Relaxed crystal structures

LiMoF6 (P-1), relaxed in r2SCAN+U:
{"group": "P-1", "cell": {"a": 5.059, "b": 5.076, "c": 5.391, "alpha": 63.16, "beta": 62.17, "gamma": 60.64}, "sites": [["Li", "1a", 0, 0, 0], ["Mo", "1h", 0.5, 0.5, 0.5], ["F", "2i", 0.1365, 0.7439, 0.7458], ["F", "2i", 0.2632, 0.6317, 0.2539], ["F", "2i", 0.3778, 0.1456, 0.7375]]}

LiMoF4 (P21/c), relaxed in r2SCAN+U:
{"group": "P2_1/c", "cell": {"a": 5.632, "b": 4.791, "c": 5.813, "beta": 113.31}, "sites": [["Mo", "2a", 0, 0, 0], ["Li", "2d", 0.5, 0, 0.5], ["F", "4e", 0.1609, 0.2976, 0.8449], ["F", "4e", 0.337, 0.7838, 0.1589]]}

BaMoF5 (C2/c), relaxed in r2SCAN+U:
{"group": "C2/c", "cell": {"a": 10.004, "b": 7.269, "c": 8.281, "beta": 114.48}, "sites": [["Mo", "4a", 0, 0, 0], ["Ba", "4e", 0, 0.5445, 0.25], ["F", "4e", 0, 0.9331, 0.25], ["F", "8f", 0.0099, 0.7178, 0.9725], ["F", "8f", 0.2224, 0.0196, 0.113]]}

BaMoF5 (C2/c), relaxed in PBEsol:
{"group": "C2/c", "cell": {"a": 9.894, "b": 7.184, "c": 8.202, "beta": 114.37}, "sites": [["Mo", "4a", 0, 0, 0], ["Ba", "4e", 0, 0.5454, 0.25], ["F", "4e", 0, 0.9423, 0.25], ["F", "8f", 0.0096, 0.7171, 0.9729], ["F", "8f", 0.2225, 0.0207, 0.1121]]}

NaAgMoF6 (P-31c), relaxed in r2SCAN+U:
{"group": "P-31c", "cell": {"a": 5.818, "c": 9.06}, "sites": [["Na", "2b", 0, 0, 0], ["Ag", "2c", "1/3", "2/3", 0.25], ["Mo", "2d", "2/3", "1/3", 0.25], ["F", "12i", 0.3823, 0.0621, 0.1256]]}

Ba4ScMo3F20 (P-1), relaxed in r2SCAN+U:
{"group": "P-1", "cell": {"a": 6.174, "b": 6.164, "c": 16.55, "alpha": 109.7, "beta": 109.65, "gamma": 71.93}, "sites": [["Sc", "1a", 0, 0, 0], ["Mo", "1b", 0, 0, 0.5], ["Mo", "2i", -0.0018, -0.0028, 0.2487], ["Ba", "2i", 0.4525, 0.5404, 0.1233], ["Ba", "2i", 0.4564, 0.5458, 0.6254], ["F", "2i", 0.0604, 0.9384, 0.124], ["F", "2i", 0.0693, 0.9376, 0.6261], ["F", "2i", 0.2854, 0.7312, 0.9861], ["F", "2i", 0.2943, 0.7286, 0.4867], ["F", "2i", 0.2708, 0.7033, 0.2619], ["F", "2i", 0.2747, 0.7092, 0.7646], ["F", "2i", 0.2013, 0.2316, 0.0546], ["F", "2i", 0.2002, 0.2455, 0.5556], ["F", "2i", 0.7554, 0.7935, 0.1909], ["F", "2i", 0.7589, 0.7998, 0.6935]]}

NaCdMoF6 (P-31c), relaxed in r2SCAN+U:
{"group": "P-31c", "cell": {"a": 5.765, "c": 8.958}, "sites": [["Na", "2b", 0, 0, 0], ["Cd", "2c", "1/3", "2/3", 0.25], ["Mo", "2d", "2/3", "1/3", 0.25], ["F", "12i", 0.3596, 0.022, 0.1322]]}

NaCdMoF6 (P312), relaxed in r2SCAN+U:
{"group": "P312", "cell": {"a": 5.752, "c": 4.526}, "sites": [["Na", "1a", 0, 0, 0], ["Cd", "1d", "1/3", "2/3", 0.5], ["Mo", "1f", "2/3", "1/3", 0.5], ["F", "6l", 0.359, 0.021, 0.266]]}

Na2Cd3Mo3F18 (C2), relaxed in r2SCAN+U:
{"group": "C2", "cell": {"a": 17.541, "b": 9.874, "c": 4.593, "beta": 87.74}, "sites": [["Na", "4c", 0.3298, 0, -0.0054], ["Cd", "2b", 0, 0.3072, 0.5], ["Cd", "4c", 0.1636, 0.842, 0.5151], ["Mo", "2b", 0, 0.6579, 0.5], ["Mo", "4c", 0.1722, 0.1762, 0.5211], ["F", "4c", 0.9578, 0.5091, 0.2722], ["F", "4c", 0.1018, 0.6662, 0.2764], ["F", "4c", 0.9514, 0.7894, 0.2594], ["F", "4c", 0.1219, 0.0208, 0.3027], ["F", "4c", 0.276, 0.1741, 0.2754], ["F", "4c", 0.1184, 0.3318, 0.3], ["F", "4c", 0.7806, 0.0155, 0.2569], ["F", "4c", 0.9268, 0.1897, 0.2309], ["F", "4c", 0.7733, 0.3282, 0.2535]]}

NaCdMoF6 (P312), relaxed in r2SCAN:
{"group": "P312", "cell": {"a": 5.747, "c": 4.522}, "sites": [["Na", "1a", 0, 0, 0], ["Cd", "1d", "1/3", "2/3", 0.5], ["Mo", "1f", "2/3", "1/3", 0.5], ["F", "6l", 0.3598, 0.0224, 0.2673]]}

NaCdMoF6 (P321), relaxed in r2SCAN+U:
{"group": "P321", "cell": {"a": 9.475, "c": 4.977}, "sites": [["Mo", "1a", 0, 0, 0], ["Mo", "2d", "1/3", "2/3", 0.5028], ["Cd", "3e", 0.3627, 0, 0], ["Na", "3f", 0.6995, 0, 0.5], ["F", "6g", 0.1197, 0.9047, 0.7847], ["F", "6g", 0.4222, 0.5456, 0.7321], ["F", "6g", 0.2406, 0.783, 0.273]]}

NaCdMoF6 (P-31c), relaxed in r2SCAN+U:
{"group": "P-31c", "cell": {"a": 5.601, "c": 9.239}, "sites": [["Cd", "2b", 0, 0, 0], ["Na", "2c", "1/3", "2/3", 0.25], ["Mo", "2d", "2/3", "1/3", 0.25], ["F", "12i", 0.3508, 0.025, 0.13]]}
